Relaxed structures: Cmcm BaPd(111) on Fm-3m MgS(100)

4 cells of BaPd(111) on 12 of MgS(100), with [3-1-2] along [010]; the film is strained by +3.9% and −0.5% in the plane and −1.4% along its normal. The learned potential PET-MAD placed the film on the substrate, for up to three pairs of terminations. DFT then relaxed up to 6 Å on each side of the interface, with the rest of the substrate held and the rest of the film rigid, and the same atoms of each slab alone.

The interface (32 Ba, 84 Mg, 32 Pd and 84 S atoms), relaxed in r2SCAN+rVV10:
232
Lattice="-7.3259 7.3259 0 -10.9889 -10.9889 0 0 0 43.2" pbc="T T F"
S -12.822 -5.498 7.587
S -9.159 -5.498 7.587
S -16.485 -1.835 7.587
S -12.822 -1.835 7.587
S -9.159 -1.835 7.587
S -5.496 -1.835 7.587
S -12.822 1.828 7.587
S -9.159 1.828 7.587
S -5.496 1.828 7.587
S -1.833 1.828 7.587
S -9.159 5.491 7.587
S -5.496 5.491 7.587
Mg -10.992 -7.327 7.77
Mg -7.329 -7.327 7.77
Mg -14.655 -3.664 7.77
Mg -10.992 -3.664 7.77
Mg -7.329 -3.664 7.77
Mg -3.666 -3.664 7.77
Mg -10.992 -0.001 7.77
Mg -7.329 -0.001 7.77
Mg -3.666 -0.001 7.77
Mg -0.003 -0.001 7.77
Mg -7.329 3.662 7.77
Mg -3.666 3.662 7.77
Mg -9.158 -9.158 10.198
Mg -12.82 -5.495 10.198
Mg -9.158 -5.495 10.198
Mg -5.495 -5.495 10.198
Mg -12.82 -1.832 10.198
Mg -9.158 -1.832 10.198
Mg -5.495 -1.832 10.198
Mg -1.832 -1.832 10.198
Mg -9.158 1.83 10.198
Mg -5.495 1.831 10.198
Mg -1.832 1.83 10.198
Mg -5.495 5.494 10.198
S -10.989 -7.329 10.278
S -14.652 -3.666 10.278
S -10.989 -3.666 10.278
S -7.327 -3.666 10.278
S -14.652 -0.003 10.278
S -10.989 -0.003 10.278
S -7.327 -0.003 10.278
S -3.664 -0.003 10.278
S -10.989 3.66 10.278
S -7.327 3.66 10.278
S -3.664 3.66 10.278
S -7.327 7.323 10.278
S -9.157 -9.157 12.842
Mg -10.989 -7.326 12.842
Mg -7.326 -7.326 12.842
S -12.82 -5.494 12.842
S -9.157 -5.494 12.842
S -5.494 -5.494 12.842
Mg -14.652 -3.663 12.842
Mg -10.989 -3.663 12.842
Mg -7.326 -3.663 12.842
Mg -3.663 -3.663 12.842
S -12.82 -1.832 12.842
S -9.157 -1.832 12.842
S -5.494 -1.831 12.842
S -1.831 -1.831 12.842
Mg -10.989 0 12.842
Mg -7.326 0 12.842
Mg -3.663 0 12.842
Mg 0 0 12.842
S -9.157 1.832 12.842
S -5.494 1.832 12.842
S -1.831 1.831 12.842
Mg -7.326 3.663 12.842
Mg -3.663 3.663 12.842
S -5.494 5.494 12.842
Mg -9.157 -9.157 15.432
S -10.989 -7.326 15.432
S -7.326 -7.326 15.432
Mg -12.82 -5.494 15.432
Mg -9.157 -5.494 15.432
Mg -5.494 -5.494 15.432
S -14.652 -3.663 15.432
S -10.989 -3.663 15.432
S -7.326 -3.663 15.432
S -3.663 -3.663 15.432
Mg -12.82 -1.832 15.432
Mg -9.157 -1.832 15.432
Mg -5.494 -1.831 15.432
Mg -1.831 -1.831 15.432
S -10.989 0 15.432
S -7.326 0 15.432
S -3.663 0 15.432
S 0 0 15.432
Mg -9.157 1.832 15.432
Mg -5.494 1.832 15.432
Mg -1.831 1.831 15.432
S -7.326 3.663 15.432
S -3.663 3.663 15.432
Mg -5.494 5.494 15.432
S -9.157 -9.157 18.022
Mg -10.989 -7.326 18.022
Mg -7.326 -7.326 18.022
S -12.82 -5.494 18.022
S -9.157 -5.494 18.022
S -5.494 -5.494 18.022
Mg -14.652 -3.663 18.022
Mg -10.989 -3.663 18.022
Mg -7.326 -3.663 18.022
Mg -3.663 -3.663 18.022
S -12.82 -1.832 18.022
S -9.157 -1.832 18.022
S -5.494 -1.831 18.022
S -1.832 -1.832 18.022
Mg -10.989 0 18.022
Mg -7.326 0 18.022
Mg -3.663 0 18.022
Mg 0 0 18.022
S -9.157 1.832 18.022
S -5.494 1.832 18.022
S -1.831 1.831 18.022
Mg -7.326 3.663 18.022
Mg -3.663 3.663 18.022
S -5.494 5.494 18.022
S -10.974 -3.671 20.543
S -3.669 0.023 20.508
Mg -12.803 -9.156 20.625
Mg -9.145 -5.527 20.634
S -18.304 -3.663 20.582
S -14.683 -3.638 20.588
Mg -5.515 -1.854 20.648
Mg -12.815 -1.831 20.602
S -11.009 0.016 20.551
S -7.3 -0.028 20.59
Mg -9.096 1.778 20.646
S -10.965 3.64 20.65
Mg -9.167 5.479 20.605
Mg -9.194 -9.111 20.656
S -11.035 -7.316 20.68
Mg -12.855 -5.481 20.651
Mg -5.503 -5.454 20.693
S -7.341 -3.665 20.677
Mg -9.117 -1.781 20.66
S -14.642 -0.005 20.679
Mg -5.569 1.812 20.66
S -3.661 3.629 20.667
S -7.318 3.673 20.656
Mg -5.473 5.47 20.659
Mg -3.76 0.008 22.867
Mg -10.96 -3.702 22.969
Mg -11.041 0.02 22.977
Mg -14.681 -3.487 23.065
Mg -7.279 7.251 23.064
S -9.174 -5.532 23.234
Mg -7.383 -3.597 23.248
S -12.745 -1.855 23.219
S -1.836 -1.737 23.185
S -9.086 1.7 23.241
Mg -3.646 3.592 23.218
Mg -7.418 3.706 23.217
S -9.266 -9.148 23.311
Mg -11.115 -7.244 23.321
S -16.439 -5.504 23.312
S -12.891 -5.356 23.27
S -5.349 -1.895 23.287
S -9.298 -1.819 23.324
Mg -14.558 -0.071 23.303
Mg -10.81 3.609 23.261
S -5.471 -5.468 23.408
S -1.862 1.669 23.384
S -5.504 1.815 23.382
Mg -7.077 -0.252 24.051
Pd -12.923 -7.827 25.406
Pd -8.22 -2.356 25.667
Pd -14.521 -1.618 25.73
Pd -9.143 4.087 25.66
Ba -2.841 -0.227 26.014
Ba -14.767 -5.061 26.127
Ba -9.729 1.01 26.209
Ba -8.635 -5.679 26.253
Ba -10.331 -9.316 26.53
Ba -5.338 -3.523 26.459
Ba -11.586 -2.617 26.454
Ba -6.08 2.704 26.53
Pd -6.768 -0.306 26.79
Pd -7.261 5.815 26.841
Pd -12.92 0.375 26.898
Pd -11.733 -5.992 26.951
Pd -1.347 0.125 28.732
Pd -6.819 -5.345 28.843
Pd -13.175 -4.439 28.801
Pd -7.863 1.138 28.868
Ba -13.448 -7.783 28.951
Ba -8.15 -2.214 28.997
Ba -14.45 -1.356 29.016
Ba -9.039 4.211 28.971
Ba -16.653 -4.783 29.699
Ba -4.798 -0.128 29.69
Ba -11.212 0.772 29.748
Pd -10.515 -8.974 29.799
Ba -10.233 -5.68 29.769
Pd -5.091 -3.358 29.774
Pd -11.438 -2.5 29.792
Pd -5.957 2.992 29.776
Pd -11.97 -7.385 31.834
Pd -6.475 -1.89 31.834
Pd -12.886 -0.975 31.834
Pd -7.391 4.52 31.834
Ba -6.796 -5.173 32.043
Ba -13.206 -4.257 32.043
Ba -1.301 0.321 32.043
Ba -7.712 1.237 32.043
Ba -8.95 -8.601 32.618
Ba -3.456 -3.107 32.618
Ba -9.866 -2.191 32.618
Ba -4.371 3.303 32.618
Pd -10.186 -5.483 32.942
Pd -16.596 -4.568 32.942
Pd -4.691 0.011 32.942
Pd -11.101 0.927 32.942
Pd -10.699 -10.299 34.8
Pd -5.204 -4.804 34.8
Pd -11.615 -3.888 34.8
Pd -6.12 1.606 34.8
Ba -11.921 -7.157 35.069
Ba -6.426 -1.662 35.069
Ba -12.836 -0.747 35.069
Ba -7.342 4.748 35.069
Pd -8.812 -8.322 35.562
Pd -3.318 -2.828 35.562
Pd -9.728 -1.912 35.562
Pd -4.234 3.583 35.562
Ba -8.573 -5.075 35.718
Ba -14.983 -4.16 35.718
Ba -3.078 0.419 35.718
Ba -9.488 1.335 35.718

The strained slab of Cmcm BaPd(111) alone (32 Ba and 32 Pd atoms), relaxed in r2SCAN+rVV10:
64
Lattice="-7.3259 7.3259 0 -10.9889 -10.9889 0 0 0 23.04" pbc="T T F"
Ba -8.499 -5.773 6.601
Ba -14.9 -4.861 6.599
Ba -3.006 -0.275 6.6
Ba -9.412 0.637 6.598
Pd -13.726 -7.988 6.783
Pd -8.232 -2.494 6.783
Pd -14.64 -1.585 6.785
Pd -9.151 3.914 6.783
Ba -10.629 -9.188 7.302
Ba -5.137 -3.689 7.302
Ba -11.547 -2.772 7.304
Ba -6.055 2.724 7.303
Pd -11.863 -6.057 7.57
Pd -6.371 -0.56 7.57
Pd -12.784 0.354 7.571
Pd -7.293 5.851 7.571
Pd -6.932 -5.4 9.42
Pd -13.34 -4.486 9.421
Pd -1.44 0.095 9.422
Pd -7.848 1.009 9.419
Ba -13.626 -7.762 9.73
Ba -8.132 -2.267 9.73
Ba -14.542 -1.351 9.732
Ba -9.05 4.144 9.731
Ba -10.28 -5.681 10.317
Ba -16.689 -4.764 10.315
Ba -4.785 -0.185 10.316
Ba -11.195 0.731 10.315
Pd -10.625 -8.977 10.512
Pd -5.131 -3.482 10.513
Pd -11.54 -2.565 10.513
Pd -6.048 2.929 10.512
Pd -11.968 -7.418 12.508
Pd -6.473 -1.924 12.508
Pd -12.883 -1.008 12.508
Pd -7.389 4.486 12.508
Ba -6.794 -5.207 12.717
Ba -13.204 -4.291 12.717
Ba -1.299 0.288 12.717
Ba -7.709 1.204 12.717
Ba -8.948 -8.635 13.292
Ba -3.454 -3.14 13.292
Ba -9.864 -2.224 13.292
Ba -4.369 3.27 13.292
Pd -10.184 -5.517 13.615
Pd -16.594 -4.601 13.615
Pd -4.689 -0.022 13.615
Pd -11.099 0.893 13.615
Pd -10.697 -10.332 15.473
Pd -5.202 -4.837 15.473
Pd -11.612 -3.922 15.473
Pd -6.118 1.573 15.473
Ba -11.918 -7.19 15.742
Ba -6.424 -1.696 15.742
Ba -12.834 -0.78 15.742
Ba -7.34 4.714 15.742
Pd -8.81 -8.355 16.236
Pd -3.316 -2.861 16.236
Pd -9.726 -1.945 16.236
Pd -4.231 3.549 16.236
Ba -8.57 -5.109 16.392
Ba -14.981 -4.193 16.392
Ba -3.076 0.386 16.392
Ba -9.486 1.301 16.392
